Relaxed structures from a DFT study of F on O's site next to a vacancy of La in La2O3 (P-3m1)

They can include metastable forms and reference structures, such as a clean host or a free molecule. Learned potentials proposed many of the starting structures, and made any amorphous part.

A periodic cell (FLa47O71, charge -2), relaxed in HSE06:
119
Lattice="0 13.5758 0 11.757 -6.7879 0 0 -6.7879 -12.2783" pbc="T T T"
O 11.64 -11.229 -11.5
O 4.038 -4.441 -11.5
F 1.96 5.732 -11.459
O 5.927 -7.949 -11.424
O 9.822 -7.925 -11.385
O 7.814 -4.554 -11.37
O 11.742 -4.498 -11.403
O 9.75 -1.161 -11.424
O 1.96 -1.061 -11.449
O 5.856 -1.137 -11.384
O 7.863 2.233 -11.37
O 3.935 2.29 -11.403
La 5.794 -5.678 -10.756
La 0.065 -2.295 -10.768
La 3.855 -2.295 -10.768
La 9.883 1.11 -10.757
La 7.87 -9.073 -10.739
La 9.809 -5.657 -10.725
La 7.808 -2.285 -10.739
La 11.699 -2.238 -10.696
La 5.869 1.131 -10.725
La 1.96 1.176 -10.739
La 3.978 4.55 -10.696
O 9.837 -3.39 -9.262
O 5.841 3.398 -9.261
O 1.96 3.53 -9.316
O 9.823 -10.192 -9.188
O 7.892 -6.816 -9.163
O 5.855 -3.404 -9.188
O 7.785 -0.028 -9.163
O 0.013 0.106 -9.201
O 3.907 0.106 -9.201
O 4.165 -7.01 -9.142
O 1.96 -3.031 -9.114
O 11.513 -0.223 -9.142
La 3.906 -4.473 -7.776
La 1.96 5.705 -7.787
La 0.015 9.103 -7.776
La 9.762 -7.921 -7.716
La 7.818 -4.555 -7.693
La 11.748 -4.532 -7.658
La 1.96 -1.085 -7.694
La 5.916 -1.133 -7.716
La 9.824 -1.127 -7.689
La 7.859 2.233 -7.693
La 3.929 2.255 -7.658
La 5.854 5.661 -7.689
O 1.96 7.975 -7.147
O 11.736 -9.014 -7.039
O 5.858 -5.629 -7.035
O 9.799 -5.646 -7.015
O 7.853 -2.315 -7.046
O 3.941 -2.226 -7.039
O 5.879 1.142 -7.015
O 1.96 1.219 -7.014
O 9.82 1.159 -7.035
O 0.039 4.498 -7.009
O 3.882 4.498 -7.009
O 7.824 4.473 -7.047
O 1.96 5.762 -5.353
O 9.721 -7.939 -5.31
O 3.906 -4.5 -5.315
O 5.957 -1.151 -5.31
O 0.014 9.076 -5.315
O 7.822 -4.546 -5.234
O 1.96 -1.07 -5.196
O 9.809 -1.118 -5.23
O 0 2.248 -5.17
O 3.921 2.248 -5.17
O 7.855 2.242 -5.234
O 5.868 5.67 -5.23
La 1.96 7.97 -4.657
La 11.72 -9.009 -4.632
La 9.79 -5.699 -4.573
La 5.839 -5.641 -4.607
La 7.876 -2.283 -4.608
La 3.957 -2.221 -4.632
La 5.888 1.089 -4.573
La 9.838 1.147 -4.608
La 7.802 4.505 -4.608
La 0.061 4.552 -4.605
La 3.859 4.552 -4.605
La 1.96 1.17 -4.483
O 11.525 -6.974 -3.177
O 4.153 -0.187 -3.176
O 1.96 3.706 -3.238
O 5.854 -3.396 -3.064
O 9.824 3.392 -3.064
O 0.025 6.877 -3.104
O 3.895 6.876 -3.104
O 1.961 10.259 -3.059
O 9.773 -3.408 -3.033
O 7.855 -0.031 -3.05
O 5.904 3.38 -3.033
O 7.822 6.757 -3.05
O 1.96 1.145 -1.813
La 1.96 -1.159 -1.677
La 5.892 -1.162 -1.58
La 9.792 -1.129 -1.558
La 11.751 2.3 -1.553
La 9.786 5.626 -1.58
La 1.96 5.735 -1.604
La 5.885 5.659 -1.558
La 3.926 9.088 -1.553
La 7.851 -4.549 -1.546
La 11.713 -4.487 -1.528
La 7.826 2.239 -1.546
La 3.965 2.301 -1.527
O 0.023 4.576 -0.958
O 3.897 4.576 -0.958
O 9.79 -5.697 -0.928
O 7.873 -2.297 -0.889
O 3.878 -2.218 -0.86
O 5.887 1.09 -0.928
O 9.803 1.134 -0.893
O 7.804 4.491 -0.889
O 5.874 7.922 -0.893
O 1.96 8 -0.902
O 0.043 11.358 -0.86

A periodic cell (FLa47O71, charge -3, net moment 1 μB), relaxed in HSE06:
119
Lattice="0 13.5758 0 11.757 -6.7879 0 0 -6.7879 -12.2783" pbc="T T T"
O 11.647 -11.233 -11.49
O 4.03 -4.445 -11.49
O 5.925 -7.946 -11.406
O 9.821 -7.931 -11.377
O 7.805 -4.551 -11.363
O 11.677 -4.521 -11.375
O 9.753 -1.158 -11.406
O 1.96 -1.059 -11.427
O 5.856 -1.143 -11.377
O 7.873 2.237 -11.363
O 4 2.266 -11.375
F 1.961 5.906 -11.437
La 0.067 -2.292 -10.757
La 3.853 -2.292 -10.757
La 1.96 1.238 -10.772
La 7.858 -9.073 -10.73
La 5.783 -5.682 -10.747
La 9.784 -5.666 -10.712
La 7.82 -2.285 -10.73
La 5.893 1.121 -10.712
La 9.894 1.106 -10.747
La 0.007 4.547 -10.741
La 3.914 4.546 -10.74
O 1.96 3.526 -9.264
O 9.835 -10.193 -9.175
O 7.884 -6.82 -9.159
O 11.747 -6.7 -9.169
O 5.843 -3.405 -9.174
O 9.81 -3.399 -9.228
O 7.794 -0.032 -9.159
O 3.93 0.088 -9.169
O 5.867 3.389 -9.228
O 4.148 -7.005 -9.125
O 1.96 -3.037 -9.1
O 11.53 -0.218 -9.125
La 3.904 -4.476 -7.757
La 1.96 5.704 -7.782
La 0.016 9.1 -7.757
La 9.772 -7.919 -7.709
La 7.817 -4.551 -7.686
La 11.751 -4.532 -7.665
La 1.96 -1.08 -7.69
La 5.906 -1.131 -7.709
La 9.831 -1.137 -7.699
La 7.86 2.236 -7.686
La 3.927 2.256 -7.665
La 5.847 5.651 -7.699
O 1.96 7.974 -7.122
O 11.738 -9.017 -7.018
O 5.852 -5.631 -7.028
O 9.796 -5.645 -7.009
O 7.848 -2.313 -7.042
O 3.94 -2.229 -7.018
O 5.882 1.143 -7.009
O 1.96 1.21 -7.011
O 9.826 1.157 -7.028
O 0.036 4.498 -7
O 3.885 4.498 -7
O 7.83 4.474 -7.042
O 9.72 -7.936 -5.305
O 3.903 -4.499 -5.292
O 5.958 -1.148 -5.305
O 1.96 5.754 -5.342
O 0.017 9.077 -5.292
O 7.818 -4.545 -5.236
O 1.96 -1.077 -5.179
O 9.808 -1.121 -5.234
O 0.004 2.247 -5.177
O 3.917 2.247 -5.177
O 7.86 2.243 -5.236
O 5.87 5.667 -5.234
La 11.713 -9.003 -4.613
La 9.796 -5.69 -4.573
La 5.836 -5.645 -4.593
La 7.876 -2.285 -4.609
La 3.965 -2.216 -4.613
La 5.882 1.098 -4.573
La 9.842 1.143 -4.593
La 0.056 4.548 -4.602
La 3.865 4.548 -4.602
La 7.802 4.502 -4.609
La 1.96 7.958 -4.635
La 1.96 1.162 -4.464
O 11.504 -6.941 -3.195
O 4.174 -0.153 -3.194
O 1.96 3.672 -3.231
O 5.878 -3.384 -3.074
O 9.799 3.404 -3.074
O 0.019 6.844 -3.114
O 3.902 6.844 -3.114
O 9.777 -3.409 -3.045
O 7.877 -0.019 -3.046
O 5.9 3.379 -3.045
O 7.801 6.769 -3.046
O 1.96 10.248 -3.033
O 1.96 1.118 -1.796
La 1.96 -1.211 -1.619
La 5.927 -1.142 -1.581
La 9.808 -1.12 -1.55
La 9.751 5.646 -1.581
La 1.96 5.701 -1.598
La 5.87 5.668 -1.55
La 7.838 -4.541 -1.543
La 11.719 -4.506 -1.519
La 7.839 2.247 -1.543
La 3.958 2.282 -1.519
La 0.039 9.12 -1.507
La 3.881 9.119 -1.507
O 9.783 -5.684 -0.919
O 7.886 -2.294 -0.882
O 3.965 -2.164 -0.887
O 5.895 1.103 -0.919
O 9.808 1.139 -0.894
O 7.791 4.494 -0.882
O 0.021 4.56 -0.947
O 3.9 4.56 -0.947
O 11.713 4.624 -0.887
O 1.96 7.915 -0.918
O 5.869 7.927 -0.894

A periodic cell (FLa47O71, charge -4), relaxed in HSE06:
119
Lattice="0 13.5758 0 11.757 -6.7879 0 0 -6.7879 -12.2783" pbc="T T T"
O 11.638 -11.235 -11.475
O 1.956 5.535 -11.477
O 5.919 -7.943 -11.392
O 9.824 -7.944 -11.357
F 3.608 -4.691 -11.431
O 9.743 -1.162 -11.381
O 1.965 -1.066 -11.42
O 7.866 2.239 -11.377
O 0.001 2.301 -11.396
O 3.922 2.306 -11.39
O 7.888 -4.657 -11.308
O 5.825 -1.026 -11.308
La 5.803 -5.619 -10.782
La 7.703 -2.358 -10.789
La 3.911 -2.321 -10.785
La 7.856 -9.066 -10.72
La 9.856 -5.675 -10.705
La 0.085 -2.306 -10.741
La 9.868 1.102 -10.746
La 1.966 1.167 -10.726
La 5.869 1.184 -10.705
La 0.005 4.589 -10.749
La 3.893 4.606 -10.743
O 5.742 -3.469 -9.251
O 9.809 -10.204 -9.157
O 9.793 -3.495 -9.151
O 0.04 0.08 -9.198
O 3.893 0.081 -9.171
O 1.962 3.414 -9.196
O 5.925 3.365 -9.184
O 4.167 -6.909 -9.085
O 7.877 -6.844 -9.13
O 2.004 -3.05 -9.129
O 11.495 -0.146 -9.082
O 7.762 0.028 -9.105
La 3.917 -4.515 -7.755
La 11.738 2.266 -7.755
La 1.939 5.713 -7.793
La 9.773 -7.954 -7.69
La 7.869 -4.582 -7.698
La 1.973 -1.113 -7.69
La 5.884 -1.12 -7.715
La 9.786 -1.138 -7.718
La 7.82 2.234 -7.675
La 0.007 2.261 -7.664
La 5.861 5.666 -7.698
La 3.886 2.267 -7.646
O 7.807 -2.328 -7.078
O 1.947 7.969 -7.121
O 11.746 -9.046 -7.029
O 9.819 -5.688 -6.997
O 5.887 -5.641 -7.001
O 3.941 -2.248 -7.009
O 5.836 1.126 -6.985
O 1.962 1.179 -6.976
O 9.787 1.151 -7.003
O 0.018 4.509 -7.025
O 3.869 4.517 -7.017
O 7.836 4.482 -7.003
O 1.932 5.758 -5.369
O 9.746 -7.959 -5.29
O 3.919 -4.529 -5.283
O 5.941 -1.169 -5.309
O 9.778 -1.13 -5.256
O 11.749 2.262 -5.299
O 7.85 -4.553 -5.248
O 1.964 -1.101 -5.195
O 7.82 2.241 -5.21
O 0.009 2.259 -5.179
O 5.865 5.652 -5.217
O 3.897 2.267 -5.14
La 11.737 -9.035 -4.597
La 5.873 -5.664 -4.586
La 9.81 -5.708 -4.567
La 7.861 -2.299 -4.619
La 3.938 -2.241 -4.603
La 5.862 1.064 -4.571
La 9.799 1.143 -4.584
La 0.033 4.549 -4.614
La 7.82 4.507 -4.579
La 3.831 4.579 -4.611
La 1.956 7.971 -4.641
La 1.947 1.132 -4.449
O 11.557 -6.917 -3.201
O 4.153 -0.168 -3.215
O 1.928 3.725 -3.234
O 5.908 -3.443 -3.083
O 7.826 -0.075 -3.057
O 11.732 0.058 -3.091
O 9.829 3.39 -3.117
O 3.838 6.833 -3.112
O 7.861 6.778 -3.093
O 1.952 10.182 -3.089
O 9.784 -3.393 -3.042
O 5.863 3.371 -2.998
O 1.987 1.169 -1.774
La 5.911 -1.201 -1.582
La 4.032 2.34 -1.596
La 11.721 2.286 -1.555
La 1.916 5.735 -1.594
La 9.799 5.652 -1.577
La 3.922 9.04 -1.553
La 7.841 -4.571 -1.545
La 11.738 -4.483 -1.507
La 1.974 -1.14 -1.511
La 9.778 -1.127 -1.541
La 7.713 2.269 -1.454
La 5.852 5.532 -1.459
O 9.801 -5.681 -0.922
O 3.942 -2.276 -0.929
O 7.877 -2.315 -0.871
O 5.803 0.978 -0.914
O 9.781 1.131 -0.892
O 7.908 4.543 -0.92
O 11.742 4.538 -0.924
O 0.001 4.57 -0.923
O 3.764 4.561 -0.93
O 5.87 7.897 -0.9
O 1.945 7.996 -0.894

A periodic cell (FLa47O71, charge -2), relaxed in DD-r2SCAN (22.5% exact exchange):
119
Lattice="0 13.59 0 11.7693 -6.795 0 0 -6.795 -12.2225" pbc="T T T"
O 11.649 -11.243 -11.433
O 5.927 -7.958 -11.367
O 4.043 -4.448 -11.433
O 9.765 -1.163 -11.367
O 1.961 -1.066 -11.388
F 1.961 5.729 -11.396
O 9.83 -7.931 -11.331
O 7.825 -4.557 -11.318
O 11.753 -4.503 -11.341
O 5.862 -1.136 -11.331
O 7.867 2.238 -11.318
O 3.939 2.292 -11.34
La 7.877 -9.08 -10.684
La 5.806 -5.683 -10.699
La 9.815 -5.665 -10.671
La 0.061 -2.297 -10.709
La 3.862 -2.297 -10.709
La 7.815 -2.285 -10.684
La 5.877 1.13 -10.671
La 9.886 1.112 -10.699
La 1.961 1.173 -10.679
La 11.713 -2.241 -10.643
La 3.979 4.554 -10.643
O 1.961 3.521 -9.265
O 9.821 -10.197 -9.151
O 5.871 -3.402 -9.151
O 9.84 -3.39 -9.212
O 0.011 0.088 -9.159
O 3.911 0.088 -9.159
O 5.852 3.405 -9.212
O 4.155 -7.003 -9.09
O 7.89 -6.822 -9.133
O 1.961 -3.058 -9.063
O 11.537 -0.208 -9.09
O 7.802 -0.027 -9.133
La 3.902 -4.492 -7.757
La 1.961 5.713 -7.752
La 0.021 9.098 -7.757
La 9.779 -7.931 -7.685
La 7.827 -4.554 -7.665
La 1.961 -1.092 -7.658
La 5.914 -1.136 -7.685
La 9.83 -1.129 -7.655
La 7.865 2.241 -7.665
La 5.862 5.666 -7.655
La 11.763 -4.535 -7.628
La 3.93 2.26 -7.628
O 1.961 7.977 -7.103
O 11.746 -9.032 -7.012
O 9.809 -5.653 -6.991
O 5.867 -5.634 -7.009
O 7.857 -2.312 -7.014
O 3.946 -2.237 -7.012
O 5.883 1.142 -6.991
O 1.961 1.214 -6.985
O 9.825 1.161 -7.009
O 0.035 4.503 -6.978
O 3.887 4.503 -6.978
O 7.835 4.483 -7.015
O 9.738 -7.945 -5.277
O 3.911 -4.511 -5.287
O 5.954 -1.15 -5.277
O 1.961 5.759 -5.312
O 0.012 9.079 -5.287
O 7.832 -4.548 -5.207
O 1.961 -1.079 -5.169
O 9.818 -1.119 -5.201
O 7.86 2.247 -5.207
O 5.874 5.676 -5.201
O 0 2.249 -5.147
O 3.923 2.249 -5.147
La 11.734 -9.028 -4.608
La 5.848 -5.646 -4.583
La 7.879 -2.283 -4.579
La 3.958 -2.233 -4.608
La 9.844 1.149 -4.583
La 7.813 4.512 -4.579
La 0.055 4.552 -4.574
La 3.868 4.552 -4.574
La 1.961 7.976 -4.626
La 9.801 -5.701 -4.547
La 5.891 1.094 -4.547
La 1.961 1.167 -4.454
O 11.559 -6.968 -3.153
O 4.133 -0.173 -3.153
O 1.961 3.677 -3.206
O 5.858 -3.398 -3.053
O 9.834 3.397 -3.052
O 0.02 6.876 -3.081
O 3.903 6.876 -3.081
O 1.961 10.251 -3.051
O 9.788 -3.407 -3.028
O 7.86 -0.026 -3.04
O 5.904 3.388 -3.028
O 7.832 6.769 -3.04
O 1.961 1.141 -1.771
La 1.961 -1.154 -1.67
La 5.895 -1.162 -1.575
La 9.806 -1.129 -1.558
La 9.797 5.633 -1.575
La 1.961 5.736 -1.595
La 5.886 5.666 -1.558
La 7.858 -4.553 -1.546
La 11.731 -4.497 -1.521
La 7.834 2.242 -1.546
La 3.961 2.298 -1.521
La 11.765 2.299 -1.549
La 3.927 9.094 -1.549
O 0.022 4.579 -0.953
O 3.901 4.579 -0.953
O 9.797 -5.703 -0.928
O 7.879 -2.297 -0.893
O 3.88 -2.223 -0.857
O 5.895 1.092 -0.928
O 9.813 1.137 -0.893
O 7.813 4.498 -0.893
O 5.879 7.932 -0.893
O 1.961 8.004 -0.896
O 0.043 11.367 -0.857

A periodic cell (FLa47O71, charge -4), relaxed in DD-r2SCAN (22.5% exact exchange):
119
Lattice="0 13.59 0 11.7693 -6.795 0 0 -6.795 -12.2225" pbc="T T T"
O 11.654 -11.245 -11.418
F 3.619 -4.693 -11.371
O 1.97 -1.07 -11.367
O 1.961 5.542 -11.415
O 5.926 -7.945 -11.346
O 9.837 -7.946 -11.311
O 7.905 -4.652 -11.258
O 9.758 -1.157 -11.336
O 5.833 -1.02 -11.258
O 7.874 2.25 -11.329
O 0.005 2.303 -11.344
O 3.927 2.31 -11.339
La 7.867 -9.067 -10.672
La 9.865 -5.676 -10.658
La 5.817 -5.619 -10.736
La 0.082 -2.305 -10.69
La 3.921 -2.321 -10.739
La 7.72 -2.349 -10.741
La 9.876 1.108 -10.697
La 1.972 1.168 -10.676
La 5.88 1.188 -10.658
La 0.005 4.594 -10.697
La 3.903 4.613 -10.692
O 5.766 -3.461 -9.202
O 0.04 0.069 -9.158
O 1.965 3.409 -9.156
O 9.816 -10.204 -9.13
O 7.878 -6.84 -9.108
O 9.808 -3.473 -9.124
O 2.007 -3.076 -9.079
O 7.787 0.027 -9.086
O 3.899 0.071 -9.137
O 5.926 3.384 -9.15
O 4.166 -6.9 -9.047
O 11.521 -0.134 -9.043
La 1.944 5.726 -7.774
La 9.792 -7.954 -7.666
La 7.87 -4.577 -7.678
La 3.915 -4.522 -7.735
La 1.978 -1.112 -7.661
La 5.888 -1.122 -7.693
La 9.797 -1.136 -7.694
La 7.836 2.245 -7.654
La 11.764 2.267 -7.742
La 5.872 5.676 -7.673
La 0.014 2.269 -7.64
La 3.893 2.275 -7.623
O 7.817 -2.322 -7.051
O 1.951 7.975 -7.084
O 11.759 -9.054 -7.006
O 9.829 -5.685 -6.983
O 5.896 -5.642 -6.978
O 3.948 -2.249 -6.984
O 5.85 1.131 -6.973
O 1.967 1.181 -6.952
O 9.801 1.159 -6.986
O 0.022 4.518 -7.004
O 3.877 4.527 -6.998
O 7.851 4.496 -6.983
O 9.765 -7.957 -5.261
O 3.922 -4.532 -5.258
O 5.945 -1.163 -5.282
O 11.765 2.268 -5.275
O 1.939 5.761 -5.339
O 7.86 -4.551 -5.227
O 1.967 -1.102 -5.176
O 9.792 -1.126 -5.235
O 0.011 2.265 -5.165
O 7.832 2.251 -5.196
O 5.874 5.661 -5.201
O 3.908 2.273 -5.128
La 11.755 -9.043 -4.578
La 5.881 -5.667 -4.566
La 7.87 -2.294 -4.598
La 3.943 -2.244 -4.582
La 5.873 1.076 -4.554
La 9.81 1.15 -4.567
La 7.831 4.518 -4.557
La 0.033 4.555 -4.594
La 3.845 4.583 -4.59
La 1.958 7.978 -4.618
La 9.823 -5.701 -4.55
La 1.955 1.137 -4.426
O 11.594 -6.904 -3.18
O 4.138 -0.149 -3.198
O 1.933 3.7 -3.216
O 5.912 -3.438 -3.076
O 7.841 -0.058 -3.056
O 11.748 0.056 -3.082
O 9.834 3.395 -3.106
O 3.858 6.835 -3.097
O 7.863 6.792 -3.085
O 1.956 10.194 -3.079
O 9.798 -3.391 -3.046
O 5.874 3.384 -3.011
O 1.996 1.174 -1.743
La 7.851 -4.57 -1.55
La 5.917 -1.197 -1.585
La 4.034 2.342 -1.594
La 11.738 2.293 -1.557
La 1.92 5.74 -1.594
La 9.813 5.664 -1.58
La 3.928 9.054 -1.557
La 11.761 -4.489 -1.51
La 1.979 -1.132 -1.511
La 9.794 -1.122 -1.548
La 7.73 2.279 -1.463
La 5.859 5.548 -1.468
O 9.812 -5.68 -0.929
O 3.948 -2.275 -0.933
O 7.888 -2.31 -0.883
O 5.819 0.984 -0.927
O 9.795 1.138 -0.898
O 11.757 4.545 -0.928
O 0.002 4.577 -0.927
O 3.769 4.57 -0.938
O 7.92 4.557 -0.933
O 5.879 7.911 -0.905
O 1.951 8.003 -0.899

A periodic cell (FLa47O71, charge -2), relaxed in r2SCAN:
119
Lattice="0 13.632 0 11.8057 -6.816 0 0 -6.816 -12.2535" pbc="T T T"
O 11.69 -11.279 -11.459
O 4.051 -4.463 -11.459
O 5.945 -7.983 -11.395
O 9.859 -7.956 -11.359
O 11.79 -4.516 -11.37
O 9.796 -1.167 -11.395
O 1.967 -1.069 -11.416
O 5.881 -1.14 -11.359
O 3.951 2.3 -11.37
F 1.967 5.756 -11.423
O 7.849 -4.571 -11.346
O 7.892 2.245 -11.346
La 7.9 -9.109 -10.708
La 5.824 -5.701 -10.724
La 9.846 -5.682 -10.697
La 0.06 -2.303 -10.734
La 3.875 -2.303 -10.734
La 7.841 -2.293 -10.708
La 11.751 -2.248 -10.67
La 5.895 1.134 -10.697
La 9.917 1.115 -10.724
La 1.967 1.178 -10.704
La 3.989 4.568 -10.67
O 1.967 3.53 -9.291
O 9.852 -10.229 -9.174
O 7.913 -6.843 -9.154
O 5.889 -3.413 -9.174
O 9.872 -3.401 -9.237
O 7.828 -0.027 -9.154
O 0.012 0.088 -9.184
O 3.923 0.088 -9.184
O 5.868 3.415 -9.237
O 4.166 -7.025 -9.112
O 1.968 -3.069 -9.084
O 11.575 -0.209 -9.112
La 3.914 -4.504 -7.779
La 1.967 5.732 -7.775
La 0.021 9.128 -7.779
La 9.807 -7.956 -7.707
La 7.851 -4.569 -7.687
La 1.967 -1.095 -7.681
La 5.933 -1.14 -7.707
La 9.861 -1.132 -7.677
La 7.89 2.247 -7.687
La 5.88 5.684 -7.677
La 11.798 -4.549 -7.65
La 3.943 2.267 -7.65
O 1.967 8.002 -7.124
O 11.782 -9.059 -7.031
O 5.884 -5.652 -7.027
O 9.839 -5.671 -7.009
O 7.883 -2.321 -7.032
O 3.959 -2.243 -7.031
O 5.902 1.145 -7.009
O 1.968 1.217 -7.002
O 9.857 1.164 -7.027
O 0.037 4.516 -6.996
O 3.898 4.516 -6.997
O 7.858 4.495 -7.033
O 9.767 -7.97 -5.291
O 3.922 -4.523 -5.302
O 5.974 -1.154 -5.291
O 1.967 5.778 -5.326
O 0.013 9.109 -5.302
O 7.856 -4.563 -5.22
O 1.967 -1.082 -5.184
O 9.849 -1.122 -5.213
O -0.001 2.256 -5.162
O 3.936 2.256 -5.162
O 7.885 2.253 -5.22
O 5.892 5.694 -5.213
La 11.77 -9.055 -4.618
La 5.865 -5.664 -4.593
La 9.831 -5.719 -4.557
La 7.904 -2.291 -4.589
La 3.97 -2.239 -4.618
La 5.909 1.097 -4.557
La 9.876 1.152 -4.593
La 7.836 4.525 -4.589
La 0.056 4.566 -4.584
La 3.879 4.566 -4.584
La 1.967 8.001 -4.636
La 1.968 1.171 -4.468
O 11.595 -6.988 -3.163
O 4.146 -0.172 -3.163
O 1.968 3.686 -3.217
O 5.876 -3.408 -3.06
O 9.864 3.408 -3.06
O 0.022 6.898 -3.089
O 3.913 6.898 -3.089
O 1.967 10.282 -3.057
O 9.816 -3.418 -3.034
O 7.884 -0.027 -3.046
O 5.925 3.398 -3.034
O 7.857 6.789 -3.046
O 1.967 1.145 -1.766
La 1.967 -1.158 -1.674
La 7.882 -4.567 -1.552
La 5.914 -1.166 -1.581
La 9.835 -1.133 -1.564
La 7.859 2.249 -1.552
La 11.801 2.306 -1.556
La 5.906 5.683 -1.564
La 9.827 5.65 -1.581
La 1.967 5.755 -1.601
La 3.939 9.122 -1.556
La 11.767 -4.511 -1.525
La 3.974 2.306 -1.525
O 0.022 4.593 -0.955
O 3.913 4.593 -0.955
O 9.828 -5.72 -0.928
O 7.903 -2.304 -0.894
O 3.892 -2.23 -0.86
O 5.912 1.096 -0.928
O 9.843 1.14 -0.895
O 7.838 4.512 -0.894
O 1.967 8.028 -0.897
O 5.897 7.956 -0.895
O 0.043 11.402 -0.86

A periodic cell (FLa47O71, charge -4), relaxed in r2SCAN:
119
Lattice="0 13.632 0 11.8057 -6.816 0 0 -6.816 -12.2535" pbc="T T T"
O 11.695 -11.282 -11.444
O 5.943 -7.968 -11.368
F 3.65 -4.696 -11.404
O 9.789 -1.161 -11.362
O 1.976 -1.075 -11.391
O 0.004 2.311 -11.373
O 3.939 2.315 -11.368
O 7.898 2.256 -11.357
O 1.968 5.564 -11.442
O 9.864 -7.971 -11.34
O 7.922 -4.657 -11.299
O 5.855 -1.034 -11.301
La 3.925 -2.317 -10.754
La 7.759 -2.347 -10.759
La 7.89 -9.098 -10.698
La 9.889 -5.691 -10.687
La 5.84 -5.648 -10.749
La 0.078 -2.31 -10.716
La 9.908 1.113 -10.723
La 1.975 1.172 -10.701
La 5.897 1.182 -10.687
La 0.007 4.608 -10.723
La 3.915 4.622 -10.717
O 9.848 -10.236 -9.156
O 5.786 -3.47 -9.228
O 9.834 -3.482 -9.151
O 0.035 0.069 -9.183
O 3.912 0.057 -9.17
O 1.97 3.418 -9.184
O 5.94 3.39 -9.175
O 4.178 -6.92 -9.069
O 7.895 -6.851 -9.138
O 2.011 -3.084 -9.101
O 11.561 -0.132 -9.063
O 7.812 0.02 -9.114
La 3.93 -4.534 -7.754
La 11.801 2.275 -7.764
La 1.95 5.746 -7.796
La 9.823 -7.977 -7.689
La 7.892 -4.588 -7.697
La 1.982 -1.117 -7.681
La 5.907 -1.13 -7.713
La 9.83 -1.138 -7.713
La 0.011 2.276 -7.663
La 7.86 2.251 -7.679
La 5.889 5.693 -7.694
La 3.907 2.282 -7.649
O 7.847 -2.327 -7.066
O 1.957 8.001 -7.104
O 11.793 -9.082 -7.024
O 5.913 -5.661 -6.995
O 9.858 -5.702 -7.001
O 3.958 -2.256 -7
O 5.868 1.133 -6.995
O 1.972 1.184 -6.974
O 9.832 1.163 -7.005
O 0.024 4.531 -7.022
O 3.888 4.539 -7.02
O 7.875 4.51 -7.007
O 1.947 5.779 -5.354
O 9.793 -7.982 -5.277
O 3.934 -4.545 -5.267
O 5.964 -1.166 -5.295
O 11.802 2.277 -5.288
O 7.885 -4.565 -5.236
O 1.972 -1.107 -5.186
O 9.825 -1.129 -5.244
O 0.01 2.273 -5.178
O 7.858 2.256 -5.213
O 5.892 5.681 -5.215
O 3.917 2.278 -5.147
La 11.789 -9.07 -4.586
La 5.899 -5.683 -4.575
La 9.853 -5.72 -4.559
La 7.894 -2.301 -4.606
La 3.958 -2.25 -4.589
La 5.89 1.083 -4.568
La 9.841 1.154 -4.578
La 7.853 4.53 -4.57
La 0.036 4.571 -4.603
La 3.86 4.594 -4.602
La 1.963 8.002 -4.626
La 1.96 1.141 -4.443
O 11.624 -6.927 -3.189
O 4.154 -0.142 -3.204
O 1.946 3.71 -3.224
O 5.931 -3.444 -3.083
O 7.863 -0.051 -3.057
O 11.791 0.055 -3.09
O 9.857 3.405 -3.111
O 7.884 6.807 -3.088
O 3.874 6.85 -3.099
O 1.962 10.223 -3.083
O 9.826 -3.4 -3.049
O 5.892 3.394 -3.022
O 2.001 1.177 -1.744
La 7.875 -4.58 -1.556
La 5.936 -1.19 -1.587
La 9.827 -1.128 -1.554
La 4.038 2.343 -1.608
La 11.778 2.297 -1.563
La 9.837 5.678 -1.583
La 1.935 5.754 -1.596
La 3.939 9.085 -1.562
La 11.793 -4.505 -1.515
La 1.981 -1.138 -1.515
La 7.765 2.28 -1.48
La 5.878 5.578 -1.486
O 9.84 -5.697 -0.93
O 3.961 -2.28 -0.933
O 7.911 -2.314 -0.883
O 5.836 1 -0.914
O 9.825 1.14 -0.904
O 0.004 4.589 -0.929
O 3.792 4.576 -0.928
O 7.934 4.566 -0.927
O 11.792 4.556 -0.93
O 5.897 7.936 -0.91
O 1.959 8.027 -0.9
